Relaxed crystal structures

Ni3Bi2S2 (C2/m), relaxed in r2SCAN:
{"group": "C2/m", "cell": {"a": 11.483, "b": 8.071, "c": 8.044, "beta": 136.29}, "sites": [["Ni", "4f", 0.25, 0.25, 0.5], ["Ni", "4g", 0, 0.2691, 0], ["Ni", "4i", 0.271, 0, 0.2534], ["Bi", "4i", 1.008, 0, 0.2344], ["Bi", "4i", 0.5037, 0, 0.2511], ["S", "8j", 0.2721, 0.269, 0.2549]]}

Ni3Pb2S2 (I213), relaxed in r2SCAN:
{"group": "I2_13", "cell": {"a": 8.026}, "sites": [["Ni", "12b", 0.2422, 0, 0.25], ["Pb", "8a", -0.0032, -0.0032, -0.0032], ["S", "8a", 0.2651, 0.2651, 0.2651]]}

Ni3Sn2S2 (I213), relaxed in r2SCAN:
{"group": "I2_13", "cell": {"a": 7.793}, "sites": [["Ni", "12b", 0.2763, 0, 0.25], ["Sn", "8a", 0.0047, 0.0047, 0.0047], ["S", "8a", 0.2741, 0.2741, 0.2741]]}

Ni3Tl2S2 (R-3m), relaxed in PBEsol:
{"group": "R-3m", "cell": {"a": 5.42, "c": 13.693}, "sites": [["Ni", "9d", 0.5, 0, 0.5], ["Tl", "3a", 0, 0, 0], ["Tl", "3b", 0, 0, 0.5], ["S", "6c", 0, 0, 0.2742]]}

Ni3Hg2S2 (I213), relaxed in r2SCAN:
{"group": "I2_13", "cell": {"a": 7.744}, "sites": [["Ni", "12b", 0.2517, 0, 0.25], ["Hg", "8a", -0.0007, -0.0007, -0.0007], ["S", "8a", 0.2739, 0.2739, 0.2739]]}

Ni3Cd2S2 (R-3m), relaxed in r2SCAN:
{"group": "R-3m", "cell": {"a": 5.298, "c": 13.913}, "sites": [["Ni", "9d", 0.5, 0, 0.5], ["Cd", "3a", 0, 0, 0], ["Cd", "3b", 0, 0, 0.5], ["S", "6c", 0, 0, 0.2736]]}

Ni3Sb2S2 (C2/m), relaxed in r2SCAN:
{"group": "C2/m", "cell": {"a": 11.294, "b": 7.879, "c": 7.958, "beta": 136.69}, "sites": [["Ni", "4f", 0.25, 0.25, 0.5], ["Ni", "4g", 0, 0.2846, 0], ["Ni", "4i", 0.2818, 0, 0.2581], ["Sb", "4i", 0.0123, 0, 0.2171], ["Sb", "4i", 0.5103, 0, 0.2592], ["S", "8j", 0.2798, 0.2774, 0.2601]]}

Fe2Ni3S2 (R-3m), relaxed in PBEsol:
{"group": "R-3m", "cell": {"a": 5.127, "c": 11.648}, "sites": [["Ni", "9d", 0.5, 0, 0.5], ["Fe", "3a", 0, 0, 0], ["Fe", "3b", 0, 0, 0.5], ["S", "6c", 0, 0, 0.3007]]}
